Relaxed surfaces of CaVO2 (R-3m)

Miller indices refer to the conventional cell with roughly a = 3.3 Å, c = 15.4 Å. A slab's termination, or an adsorbate's site, needn't be the most stable one. Unless it was free, the lattice is the bulk crystal's, which may come from another functional.

A (10-14) slab with CO added as an adsorbate (1 C, 8 Ca, 17 O and 8 V atoms), relaxed in r2SCAN+U with the first 8 atoms held:
34
Lattice="6.3658 0 0 0 6.4388 0 0 0 21.961" pbc="T T F"
Ca 3.302 3.216 6.249
Ca 3.301 6.435 6.248
O 5.001 1.6 6.272
O 5.001 4.819 6.272
O 1.652 1.598 6.378
V 0.149 3.201 6.402
O 1.652 4.817 6.378
V 0.149 6.42 6.403
O 0.282 0.02 8.544
O 0.282 3.239 8.544
O 3.288 0.016 8.611
V 1.793 1.637 8.593
Ca 4.951 1.617 8.586
O 3.288 3.236 8.61
Ca 4.951 4.837 8.585
V 1.793 4.857 8.593
O 1.927 1.602 10.855
O 4.934 1.6 10.921
Ca 0.267 3.222 10.876
V 3.42 3.202 10.87
O 1.926 4.821 10.85
O 4.936 4.817 10.922
Ca 0.267 6.438 10.879
V 3.42 6.418 10.868
O 3.561 0.022 13.082
V 5.055 1.63 13.06
O 3.559 3.241 13.077
V 5.05 4.862 13.06
O 0.202 0.021 13.188
Ca 1.915 1.617 13.215
O 0.196 3.228 13.19
Ca 1.914 4.841 13.254
C 0.71 4.159 15.601
O 6.262 3.807 16.306

A (10-14) slab with CO added as an adsorbate (1 C, 8 Ca, 17 O and 8 V atoms), relaxed in r2SCAN+U with the first 8 atoms held:
34
Lattice="6.3658 0 0 0 6.4388 0 0 0 21.961" pbc="T T F"
Ca 3.302 3.216 6.249
Ca 3.301 6.435 6.248
O 5.001 1.6 6.272
O 5.001 4.819 6.272
O 1.652 1.598 6.378
V 0.149 3.201 6.402
O 1.652 4.817 6.378
V 0.149 6.42 6.403
O 0.28 0.017 8.54
O 0.28 3.239 8.54
O 3.289 0.014 8.609
V 1.794 1.637 8.588
Ca 4.95 1.616 8.583
O 3.29 3.238 8.611
Ca 4.949 4.835 8.593
V 1.794 4.855 8.588
O 1.929 1.599 10.843
O 1.928 4.817 10.849
O 4.932 1.596 10.913
Ca 0.263 3.219 10.871
V 3.425 3.201 10.875
Ca 0.263 6.434 10.871
V 3.423 6.414 10.87
O 4.944 4.818 10.973
V 5.061 1.629 13.048
O 3.557 0.01 13.058
O 3.558 3.237 13.064
O 0.207 0.016 13.161
Ca 1.91 1.615 13.201
O 0.208 3.225 13.162
Ca 1.9 4.835 13.213
V 5.037 4.844 13.166
C 5.108 4.868 15.258
O 5.205 4.902 16.393

A (10-14) slab with H2O added as an adsorbate (8 Ca, 2 H, 17 O and 8 V atoms), relaxed in r2SCAN+U with the first 8 atoms held:
35
Lattice="6.3658 0 0 0 6.4388 0 0 0 21.961" pbc="T T F"
Ca 3.302 3.216 6.249
Ca 3.301 6.435 6.248
O 5.001 1.6 6.272
O 5.001 4.819 6.272
O 1.652 1.598 6.378
V 0.149 3.201 6.402
O 1.652 4.817 6.378
V 0.149 6.42 6.403
O 0.282 3.239 8.547
O 0.282 0.02 8.55
O 3.288 0.015 8.605
V 1.792 1.637 8.592
Ca 4.952 1.617 8.584
O 3.287 3.237 8.607
Ca 4.954 4.836 8.584
V 1.791 4.857 8.593
Ca 0.259 0.003 10.889
O 1.926 1.599 10.851
O 4.932 1.6 10.909
Ca 0.262 3.215 10.887
V 3.422 3.203 10.858
O 1.92 4.821 10.854
O 4.942 4.817 10.922
V 3.423 6.414 10.858
O 3.564 0.002 13.046
V 5.036 1.637 13.079
O 3.563 3.252 13.053
V 5.057 4.843 13.064
O 0.224 0.009 13.248
Ca 1.962 1.618 13.196
O 0.229 3.233 13.223
Ca 1.928 4.832 13.223
H 6.104 0.746 14.83
H 6.086 2.272 15.141
O 5.57 1.458 15.274

A (10-14) slab with H2O added as an adsorbate (8 Ca, 2 H, 17 O and 8 V atoms), relaxed in r2SCAN+U with the first 8 atoms held:
35
Lattice="6.3658 0 0 0 6.4388 0 0 0 21.961" pbc="T T F"
Ca 3.302 3.216 6.249
Ca 3.301 6.435 6.248
O 5.001 1.6 6.272
O 5.001 4.819 6.272
O 1.652 1.598 6.378
V 0.149 3.201 6.402
O 1.652 4.817 6.378
V 0.149 6.42 6.403
O 0.283 0.018 8.547
O 0.281 3.237 8.544
O 3.285 0.016 8.616
V 1.793 1.634 8.588
Ca 4.95 1.611 8.587
O 3.285 3.236 8.597
Ca 4.95 4.838 8.585
V 1.792 4.857 8.588
Ca 0.285 3.214 10.847
O 1.926 1.599 10.866
O 4.942 1.586 10.913
V 3.42 3.193 10.858
O 1.924 4.808 10.868
O 4.945 4.817 10.907
Ca 0.294 6.434 10.903
V 3.405 6.411 10.869
V 4.993 1.578 13.031
O 3.573 3.237 12.992
V 4.995 4.906 13.023
O 3.529 0.015 13.107
O 0.186 0.015 13.213
O 0.059 3.237 13.154
Ca 1.952 1.625 13.378
Ca 1.955 4.829 13.38
H 0.387 3.233 14.121
O 1.518 3.228 15.124
H 1.333 3.218 16.063

A (10-14) slab (8 Ca, 16 O and 8 V atoms), relaxed in r2SCAN+U with the first 8 atoms held:
32
Lattice="6.3658 0 0 0 6.4388 0 0 0 21.961" pbc="T T F"
Ca 3.302 3.216 6.249
Ca 3.301 6.435 6.248
O 5.001 1.6 6.272
O 5.001 4.819 6.272
O 1.652 1.598 6.378
V 0.149 3.201 6.402
O 1.652 4.817 6.378
V 0.149 6.42 6.403
O 0.281 0.019 8.543
O 0.281 3.238 8.543
O 3.288 0.016 8.611
V 1.793 1.636 8.589
Ca 4.95 1.616 8.585
O 3.288 3.236 8.611
Ca 4.95 4.836 8.585
V 1.793 4.856 8.589
O 1.928 1.599 10.851
O 4.934 1.596 10.92
Ca 0.265 3.218 10.877
V 3.422 3.198 10.873
O 1.928 4.818 10.851
O 4.934 4.816 10.92
Ca 0.265 6.438 10.877
V 3.422 6.417 10.873
O 3.564 0.018 13.085
V 5.066 1.634 13.06
O 3.564 3.237 13.085
V 5.066 4.853 13.06
O 0.215 0.016 13.19
Ca 1.915 1.619 13.214
O 0.215 3.235 13.191
Ca 1.915 4.839 13.215
